Relaxed surfaces of GeTi3O8 (P-4m2)

Miller indices refer to the conventional cell with roughly a = 3.8 Å, c = 9.5 Å. A slab's termination, or an adsorbate's site, needn't be the most stable one. Unless it was free, the lattice is the bulk crystal's, which may come from another functional.

A (101) slab (3 Ge, 24 O and 9 Ti atoms), relaxed in r2SCAN with the first 12 atoms held:
36
Lattice="3.7365 0 0 0 10.3343 0 0 0 23.9939" pbc="T T F"
O 1.868 0.604 10.834
O 0 5.881 10.876
Ti 1.868 2.465 11.556
Ge 0 7.632 11.556
O 0 2.875 11.714
O 1.868 7.986 11.693
O 0 9.383 12.235
O 1.868 4.327 12.277
Ti 0 4.746 12.44
Ti 1.868 9.843 12.413
O 1.868 1.38 13.138
O 0 6.603 13.16
O 1.868 2.077 7.348
O 0 7.349 7.438
O 0 4.271 7.898
Ti 1.868 3.749 8.115
O 1.868 9.395 8.068
Ge 0 8.929 8.262
O 0 0.401 8.675
Ti 1.868 0.947 8.8
O 1.868 5.649 8.794
Ti 0 6.132 8.836
O 1.868 2.808 9.649
O 0 7.979 9.753
O 0 4.462 14.319
O 1.868 9.553 14.299
Ge 0 6.295 15.081
Ti 1.868 1.121 15.194
O 0 1.548 15.211
O 1.868 6.642 15.19
Ti 1.868 8.615 15.806
Ti 0 3.553 15.916
O 0 8.029 15.898
O 1.868 2.954 16.101
O 0 5.188 16.61
O 1.868 10.236 16.626

A (112) slab (5 Ge, 40 O and 15 Ti atoms), relaxed in r2SCAN:
60
Lattice="5.2842 0 0 0 10.9891 0 0 0 25.9181" pbc="T T F"
O 2.575 2.803 7.329
O 2.428 8.155 7.314
O 1.284 5.447 7.358
O 1.677 10.976 7.467
Ti 2.425 4.287 8.318
Ti 1.446 6.939 8.328
Ge 2.306 9.595 8.298
Ti 1.581 1.592 8.383
O 0.993 8.822 9.237
O 1.215 3.48 9.314
O 2.754 6.154 9.264
O 3.667 9.77 9.392
O 2.702 1.156 9.596
O 0.026 1.316 9.59
O 3.919 4.025 9.679
O 0.078 6.725 9.779
Ti 4.02 0.25 10.525
Ti 4.014 5.674 10.648
Ti 5.232 2.98 10.669
Ge 0.128 8.32 10.764
O 0.015 10.024 11.465
O 4.006 7.506 11.605
O 4.097 1.932 11.683
O 5.261 4.689 11.682
O 1.41 2.735 11.98
O 2.662 5.539 12.044
O 1.437 8.125 11.978
O 2.675 10.927 11.973
Ti 1.385 9.937 12.91
Ti 2.676 1.683 12.959
Ti 1.385 4.418 13.008
Ge 2.728 7.178 12.959
O 1.41 0.631 13.938
O 2.675 3.429 13.945
O 1.437 6.23 13.94
O 2.662 8.816 13.874
O 4.097 1.435 14.235
O 5.261 9.666 14.236
O 4.006 6.849 14.313
O 0.015 4.331 14.454
Ti 5.232 0.386 15.25
Ge 0.128 6.036 15.154
Ti 4.014 8.682 15.27
Ti 4.02 3.116 15.394
O 0.078 7.63 16.139
O 3.919 10.331 16.239
O 0.026 2.051 16.328
O 2.702 2.211 16.322
O 3.667 4.585 16.527
O 1.215 10.875 16.604
O 0.993 5.533 16.681
O 2.754 8.201 16.654
Ti 1.581 1.774 17.535
Ge 2.306 4.76 17.62
Ti 1.446 7.416 17.59
Ti 2.425 10.069 17.6
O 1.677 3.38 18.451
O 2.575 0.563 18.589
O 2.428 6.2 18.604
O 1.284 8.908 18.56

A (100) slab (3 Ge, 24 O and 9 Ti atoms), relaxed in r2SCAN with the first 12 atoms held:
36
Lattice="3.7365 0 0 0 9.6352 0 0 0 24.0412" pbc="T T F"
O 1.868 2.821 11.086
Ti 1.868 4.818 11.086
O 0 5.257 11.086
O 1.868 6.814 11.086
Ti 0 7.264 11.086
O 0 9.256 11.086
Ge 0 0 12.955
O 1.868 0.379 12.955
O 0 1.878 12.955
Ti 1.868 2.371 12.955
O 1.868 4.378 12.955
O 0 7.757 12.955
O 0 5.252 7.136
O 1.868 6.943 7.06
O 1.868 3.008 7.298
Ti 1.868 4.813 7.429
Ti 0 7.428 7.401
O 0 9.199 7.38
O 0 1.909 9.137
Ti 1.868 2.414 9.072
Ge 0 0.02 9.211
O 1.868 0.405 9.199
O 1.868 4.489 9.206
O 0 7.665 9.237
O 1.868 2.739 14.834
O 0 9.347 14.782
Ti 1.868 4.84 14.913
O 0 5.24 14.927
O 1.868 6.796 14.869
Ti 0 7.288 14.948
Ge 0 0.039 16.544
Ti 1.868 2.474 16.59
O 0 7.895 16.692
O 1.868 4.239 16.759
O 1.868 0.395 16.898
O 0 1.903 16.869

A (201) slab (6 Ge, 48 O and 18 Ti atoms), relaxed in r2SCAN with the first 30 atoms held:
72
Lattice="3.7365 0 0 0 19.6293 0 0 0 25.9898" pbc="T T F"
O 1.868 15.793 10.839
Ti 0 16.235 10.924
O 0 6.904 11.018
O 0 18.19 11.303
Ge 0 8.748 11.376
O 1.868 9.12 11.448
O 0 10.592 11.733
Ti 1.868 11.076 11.827
O 1.868 1.703 11.913
O 1.868 13.046 12.209
Ti 1.868 3.663 12.293
O 0 4.094 12.376
O 1.868 5.622 12.673
Ti 0 6.064 12.758
O 0 16.363 12.852
O 0 8.02 13.138
Ge 0 18.207 13.21
O 1.868 18.579 13.282
O 0 0.421 13.567
Ti 1.868 0.905 13.661
O 1.868 11.162 13.747
O 1.868 2.876 14.043
Ti 1.868 13.122 14.127
O 0 13.553 14.21
O 1.868 15.081 14.507
Ti 0 15.523 14.592
O 0 6.193 14.686
Ge 0 8.037 15.044
O 0 17.479 14.972
O 1.868 8.409 15.116
O 0 7.75 7.359
O 1.868 9.886 7.581
Ge 0 9.468 7.863
O 0 11.36 7.9
O 1.868 2.524 8.228
Ti 1.868 11.871 8.281
O 0 4.792 8.386
O 1.868 13.638 8.455
Ti 1.868 4.308 8.694
Ti 0 6.805 8.942
O 1.868 6.314 8.997
O 0 17.1 9.225
O 1.868 19.288 9.382
O 0 8.8 9.522
Ge 0 18.82 9.649
O 0 1.062 9.814
Ti 1.868 1.635 9.836
O 1.868 11.793 10.053
O 1.868 3.647 10.362
Ti 1.868 13.881 10.372
O 0 14.235 10.477
O 0 9.876 15.479
O 1.868 0.956 15.567
Ti 1.868 10.36 15.629
O 1.868 12.434 15.908
O 0 3.424 16.042
Ti 1.868 2.999 16.111
Ti 0 5.537 16.435
O 0 15.559 16.485
O 1.868 4.963 16.704
O 0 7.253 16.803
Ge 0 17.509 16.93
O 1.868 17.875 16.96
Ti 1.868 0.302 17.215
O 0 19.366 17.416
O 1.868 10.604 17.487
O 1.868 2.044 17.733
Ti 1.868 12.396 17.711
O 0 12.778 18.09
Ti 0 14.956 18.23
O 1.868 14.424 18.47
O 0 16.693 18.622
